Relaxed structures: P63/mmc Sr(10-10) on P-62m Pd2Si(10-10)

3 cells of Sr(10-10) on 4 of Pd2Si(10-10), with [0001] along [0001]; the film is strained by +0.8% and −1.7% in the plane and +0.1% along its normal. The learned potential PET-MAD placed the film on the substrate, for up to three pairs of terminations. DFT then relaxed up to 6 Å on each side of the interface, with the rest of the substrate held and the rest of the film rigid, and the same atoms of each slab alone.

The interface (Pd72Si36Sr24), relaxed in r2SCAN+rVV10:
132
Lattice="6.9835 0 0 0 12.9312 0 0 0 43.2" pbc="T T F"
Pd 1.746 1.715 7.084
Pd 5.237 1.715 7.084
Si 0.001 3.35 7.146
Si 3.493 3.35 7.146
Pd 1.746 8.18 7.084
Pd 5.237 8.18 7.084
Si 0.001 9.816 7.146
Si 3.493 9.816 7.146
Pd 0.002 5.903 7.408
Pd 3.494 5.903 7.408
Pd 0.002 12.369 7.408
Pd 3.494 12.369 7.408
Pd 1.746 4.128 8.585
Pd 5.238 4.128 8.585
Pd 1.746 10.594 8.585
Pd 5.238 10.594 8.585
Si 1.748 0.089 8.919
Si 5.239 0.089 8.919
Si 1.748 6.555 8.919
Si 5.239 6.555 8.919
Pd 0 2.016 9.333
Pd 3.491 2.016 9.333
Pd 0 8.481 9.333
Pd 3.491 8.481 9.333
Pd 0 5.158 10.514
Pd 3.492 5.158 10.514
Pd 0 11.624 10.514
Pd 3.492 11.624 10.514
Si 1.749 3.237 10.834
Si 5.241 3.237 10.834
Si 1.749 9.702 10.834
Si 5.241 9.702 10.834
Pd 1.746 0.843 11.19
Pd 5.237 0.843 11.19
Pd 1.746 7.308 11.19
Pd 5.237 7.308 11.19
Si 0 0 12.68
Si 3.492 0 12.68
Pd 0 2.544 12.68
Pd 3.492 2.544 12.68
Pd 1.746 4.753 12.68
Pd 5.238 4.753 12.68
Si 0 6.466 12.68
Si 3.492 6.466 12.68
Pd 0 9.009 12.68
Pd 3.492 9.009 12.68
Pd 1.746 11.219 12.68
Pd 5.238 11.219 12.68
Pd 1.746 0.856 14.163
Pd 5.238 0.856 14.163
Pd 1.746 7.322 14.163
Pd 5.238 7.322 14.163
Si 1.746 3.233 14.546
Si 5.238 3.233 14.546
Si 1.746 9.698 14.546
Si 5.238 9.698 14.546
Pd 0 5.194 14.883
Pd 3.492 5.194 14.883
Pd 0 11.659 14.883
Pd 3.492 11.659 14.883
Pd 0 1.961 16.076
Pd 3.492 1.961 16.076
Pd 0 8.426 16.076
Pd 3.492 8.426 16.076
Si 1.746 0 16.413
Si 5.238 0 16.413
Si 1.746 6.466 16.413
Si 5.238 6.466 16.413
Pd 1.746 4.089 16.796
Pd 5.238 4.089 16.796
Pd 1.746 10.555 16.796
Pd 5.238 10.555 16.796
Pd 3.492 5.804 18.107
Pd 3.492 12.291 18.1
Si 3.492 3.176 18.245
Pd 0 5.875 18.202
Si 0 9.656 18.233
Pd 0 12.225 18.218
Pd 1.73 1.52 18.344
Pd 5.253 1.52 18.344
Si 0 3.309 18.261
Pd 1.871 8.049 18.289
Pd 5.112 8.049 18.289
Si 3.492 9.839 18.355
Pd 1.835 4.2 19.669
Pd 5.148 4.2 19.669
Pd 1.685 10.55 19.832
Pd 5.298 10.55 19.832
Si 1.988 6.517 20.146
Si 4.996 6.517 20.146
Si 1.335 0.023 20.246
Si 5.645 0.023 20.246
Pd 0 8.199 20.258
Pd 0 2.228 20.463
Pd 3.492 2.155 20.639
Pd 3.492 8.494 20.738
Pd 3.49 12.389 21.027
Pd 0 4.94 21.588
Pd 3.492 5.077 21.862
Si 1.755 3.3 21.953
Si 5.229 3.299 21.953
Si 1.367 9.434 21.959
Si 5.616 9.434 21.959
Pd 0 11.477 21.984
Pd 1.419 7.12 22.41
Pd 5.564 7.12 22.41
Pd 1.455 0.986 22.461
Pd 5.528 0.986 22.461
Sr 3.491 11.135 23.6
Sr 3.492 2.319 24.346
Sr 3.491 6.8 24.371
Sr 0 4.528 24.51
Sr 6.983 8.901 24.821
Sr 6.982 0.077 24.931
Sr 3.487 0.141 27.697
Sr 3.486 8.959 27.7
Sr 3.485 4.541 27.775
Sr 6.978 2.381 28.784
Sr 6.978 6.692 28.784
Sr 6.978 11.002 28.784
Sr 3.486 2.381 31.256
Sr 3.486 6.692 31.256
Sr 3.486 11.002 31.256
Sr 6.98 0.224 32.493
Sr 6.98 4.534 32.493
Sr 6.98 8.845 32.493
Sr 3.489 0.221 34.931
Sr 3.489 4.531 34.931
Sr 3.489 8.842 34.931
Sr 6.98 2.376 36.112
Sr 6.98 6.686 36.112
Sr 6.98 10.996 36.112

The strained slab of P63/mmc Sr(10-10) alone (Sr24), relaxed in r2SCAN+rVV10:
24
Lattice="6.9835 0 0 0 12.9312 0 0 0 25.6" pbc="T T F"
Sr 3.492 2.383 6.714
Sr 3.491 6.693 6.712
Sr 3.489 11.002 6.709
Sr 0 0.227 7.889
Sr 0.002 4.539 7.893
Sr 0 8.85 7.89
Sr 3.49 0.228 10.331
Sr 3.491 4.539 10.333
Sr 3.489 8.851 10.331
Sr 6.979 2.387 11.563
Sr 6.979 6.697 11.563
Sr 6.979 11.008 11.563
Sr 3.488 2.387 14.035
Sr 3.488 6.697 14.035
Sr 3.488 11.008 14.035
Sr 6.981 0.229 15.272
Sr 6.981 4.54 15.272
Sr 6.981 8.85 15.272
Sr 3.491 0.226 17.709
Sr 3.491 4.537 17.709
Sr 3.491 8.847 17.709
Sr 6.982 2.381 18.891
Sr 6.982 6.692 18.891
Sr 6.982 11.002 18.891

The interface (Pd72Si36Sr24), relaxed in r2SCAN+rVV10:
132
Lattice="6.9835 0 0 0 12.9312 0 0 0 43.2" pbc="T T F"
Pd 3.489 4.78 7.067
Pd 6.98 4.78 7.067
Pd 3.489 11.245 7.067
Pd 6.98 11.245 7.067
Si 1.745 3.169 7.327
Si 5.237 3.169 7.327
Si 1.745 9.635 7.327
Si 5.237 9.635 7.327
Pd 1.743 0.768 7.542
Pd 5.235 0.768 7.542
Pd 1.743 7.233 7.542
Pd 5.235 7.233 7.542
Pd 3.49 2.493 9.03
Pd 6.982 2.493 9.03
Si 3.489 6.455 9.01
Si 6.981 6.455 9.01
Pd 3.49 8.958 9.03
Pd 6.982 8.958 9.03
Si 3.489 12.921 9.01
Si 6.981 12.921 9.01
Pd 1.744 4.771 9.197
Pd 5.236 4.771 9.197
Pd 1.744 11.237 9.197
Pd 5.236 11.237 9.197
Pd 1.744 0.859 10.544
Pd 5.236 0.859 10.544
Pd 1.744 7.324 10.544
Pd 5.236 7.324 10.544
Si 1.753 3.208 10.968
Si 5.245 3.208 10.968
Si 1.753 9.674 10.968
Si 5.245 9.674 10.968
Pd -0.001 5.247 11.336
Pd 3.491 5.247 11.336
Pd -0.001 11.713 11.336
Pd 3.491 11.713 11.336
Pd 0 1.961 12.46
Pd 3.492 1.961 12.46
Pd 0 8.426 12.46
Pd 3.492 8.426 12.46
Si 1.746 0 12.797
Si 5.238 0 12.797
Si 1.746 6.466 12.797
Si 5.238 6.466 12.797
Pd 1.746 4.089 13.18
Pd 5.238 4.089 13.18
Pd 1.746 10.555 13.18
Pd 5.238 10.555 13.18
Pd 1.746 1.52 14.663
Pd 5.238 1.52 14.663
Si 0 3.233 14.663
Si 3.492 3.233 14.663
Pd 0 5.777 14.663
Pd 3.492 5.777 14.663
Pd 1.746 7.986 14.663
Pd 5.238 7.986 14.663
Si 0 9.698 14.663
Si 3.492 9.698 14.663
Pd 0 12.242 14.663
Pd 3.492 12.242 14.663
Pd 1.746 4.089 16.146
Pd 5.238 4.089 16.146
Pd 1.746 10.555 16.146
Pd 5.238 10.555 16.146
Si 1.746 0 16.53
Si 5.238 0 16.53
Si 1.746 6.466 16.53
Si 5.238 6.466 16.53
Pd 0 1.961 16.866
Pd 3.492 1.961 16.866
Pd 0 8.426 16.866
Pd 3.492 8.426 16.866
Pd -0.001 5.308 17.937
Pd 3.492 11.787 17.94
Pd 3.492 5.209 18.028
Pd -0.001 11.675 18.049
Si 1.711 3.226 18.369
Si 5.271 3.226 18.37
Si 1.769 9.698 18.372
Si 5.215 9.699 18.374
Pd 1.754 0.854 18.809
Pd 5.228 0.855 18.811
Pd 1.729 7.313 18.798
Pd 5.255 7.314 18.798
Pd 0 9.041 20.145
Pd 3.492 8.979 20.13
Pd 0 2.515 20.18
Pd 3.49 2.575 20.195
Pd 1.631 4.799 20.165
Pd 5.351 4.798 20.166
Si 3.492 6.358 20.199
Pd 1.875 11.266 20.186
Pd 5.109 11.267 20.189
Si -0.001 12.831 20.245
Si 3.49 0.166 20.434
Si -0.001 6.638 20.435
Pd 1.982 7.273 21.835
Pd 5.003 7.275 21.836
Pd 1.556 0.815 21.854
Pd 5.422 0.816 21.854
Si 5.371 3.202 22.048
Si 1.603 3.204 22.052
Si 2.015 9.671 22.092
Si 4.976 9.672 22.092
Pd 3.489 4.667 22.223
Pd 0.006 11.017 22.176
Pd 6.983 5.121 22.397
Pd 3.491 11.607 22.461
Sr 0.005 8.016 24.011
Sr 3.479 1.577 24.222
Sr 6.961 12.561 24.411
Sr 6.963 3.502 24.725
Sr 3.503 6.076 24.674
Sr 3.508 10.111 25.006
Sr 0.119 5.95 27.795
Sr 0.102 10.125 27.767
Sr 0.139 1.503 27.974
Sr 3.615 3.707 28.816
Sr 3.615 8.017 28.816
Sr 3.615 12.328 28.816
Sr 0.123 3.707 31.288
Sr 0.123 8.017 31.288
Sr 0.123 12.328 31.288
Sr 3.616 1.549 32.525
Sr 3.616 5.86 32.525
Sr 3.616 10.17 32.525
Sr 0.126 1.546 34.963
Sr 0.126 5.857 34.963
Sr 0.126 10.167 34.963
Sr 3.617 3.701 36.144
Sr 3.617 8.011 36.144
Sr 3.617 12.322 36.144

The interface (Pd72Si36Sr24), relaxed in r2SCAN+rVV10:
132
Lattice="6.9835 0 0 0 12.9312 0 0 0 43.2" pbc="T T F"
Pd 1.741 4.073 6.99
Pd 5.233 4.073 6.99
Pd 1.741 10.538 6.99
Pd 5.233 10.538 6.99
Si 1.747 6.448 7.409
Si 5.238 6.448 7.409
Si 1.747 12.914 7.409
Si 5.238 12.914 7.409
Pd -0.001 1.794 7.658
Pd 3.491 1.794 7.658
Pd -0.001 8.26 7.658
Pd 3.491 8.26 7.658
Pd 3.491 5.278 8.824
Pd 6.983 5.278 8.824
Pd 3.491 11.744 8.824
Pd 6.983 11.744 8.824
Si 1.752 3.245 9.126
Si 5.244 3.245 9.126
Si 1.752 9.711 9.126
Si 5.244 9.711 9.126
Pd 1.745 0.9 9.643
Pd 5.237 0.9 9.643
Pd 1.745 7.366 9.643
Pd 5.237 7.366 9.643
Pd 1.746 4.751 11.012
Pd 5.238 4.751 11.012
Pd 1.746 11.217 11.012
Pd 5.238 11.217 11.012
Pd 0 2.581 11.095
Pd 3.491 2.581 11.095
Si 0 6.459 11.071
Si 3.491 6.459 11.071
Pd 0 9.047 11.095
Pd 3.491 9.047 11.095
Si 0 12.924 11.071
Si 3.491 12.924 11.071
Pd 1.746 0.856 12.52
Pd 5.238 0.856 12.52
Pd 1.746 7.322 12.52
Pd 5.238 7.322 12.52
Si 1.746 3.233 12.903
Si 5.238 3.233 12.903
Si 1.746 9.698 12.903
Si 5.238 9.698 12.903
Pd 0 5.194 13.24
Pd 3.492 5.194 13.24
Pd 0 11.659 13.24
Pd 3.492 11.659 13.24
Pd 0 1.961 14.433
Pd 3.492 1.961 14.433
Pd 0 8.426 14.433
Pd 3.492 8.426 14.433
Si 1.746 0 14.77
Si 5.238 0 14.77
Si 1.746 6.466 14.77
Si 5.238 6.466 14.77
Pd 1.746 4.089 15.153
Pd 5.238 4.089 15.153
Pd 1.746 10.555 15.153
Pd 5.238 10.555 15.153
Pd 1.746 1.52 16.636
Pd 5.238 1.52 16.636
Si 0 3.233 16.636
Si 3.492 3.233 16.636
Pd 0 5.777 16.636
Pd 3.492 5.777 16.636
Pd 1.746 7.986 16.636
Pd 5.238 7.986 16.636
Si 0 9.698 16.636
Si 3.492 9.698 16.636
Pd 0 12.242 16.636
Pd 3.492 12.242 16.636
Pd 1.73 4.074 18.133
Pd 5.254 4.1 18.109
Pd 5.22 10.517 18.129
Pd 1.762 10.571 18.122
Si 1.791 0.02 18.509
Si 1.709 6.453 18.489
Si 5.267 6.469 18.491
Si 5.152 12.919 18.479
Pd 3.502 1.972 18.819
Pd 0.04 8.421 18.822
Pd 3.458 8.363 18.842
Pd 6.972 1.918 18.858
Pd 6.92 11.873 19.862
Pd 3.469 5.312 19.952
Pd 0.021 5.13 20.098
Pd 3.542 11.592 20.091
Si 5.192 3.311 20.331
Si 1.712 9.709 20.322
Si 1.81 3.319 20.436
Si 5.347 9.79 20.433
Pd 5.298 7.378 20.72
Pd 1.814 0.929 20.773
Pd 5.163 0.855 20.752
Pd 1.707 7.285 20.771
Pd 6.899 2.708 21.919
Pd 3.464 9.171 21.917
Pd 3.605 2.638 22.009
Pd 0.089 9.051 22.036
Pd 1.577 11.421 22.047
Si 6.949 0.265 22.22
Pd 5.122 4.962 22.207
Si 3.523 6.719 22.215
Si 3.513 0.015 22.318
Si 6.963 6.519 22.296
Pd 1.842 4.845 22.369
Pd 5.377 11.317 22.369
Sr 1.831 2.057 24.272
Sr 5.328 8.505 24.483
Sr 1.933 10.582 24.573
Sr 1.843 6.572 24.768
Sr 5.418 4.154 24.891
Sr 5.378 12.929 24.992
Sr 2.071 4.206 27.917
Sr 2.06 12.923 27.898
Sr 2.102 8.602 28.041
Sr 5.574 2.109 28.904
Sr 5.574 6.419 28.904
Sr 5.574 10.73 28.904
Sr 2.082 2.109 31.376
Sr 2.082 6.419 31.376
Sr 2.082 10.73 31.376
Sr 5.575 4.262 32.612
Sr 5.575 8.572 32.612
Sr 5.575 12.883 32.612
Sr 2.085 4.259 35.05
Sr 2.085 8.569 35.05
Sr 2.085 12.88 35.05
Sr 5.576 2.103 36.232
Sr 5.576 6.413 36.232
Sr 5.576 10.724 36.232
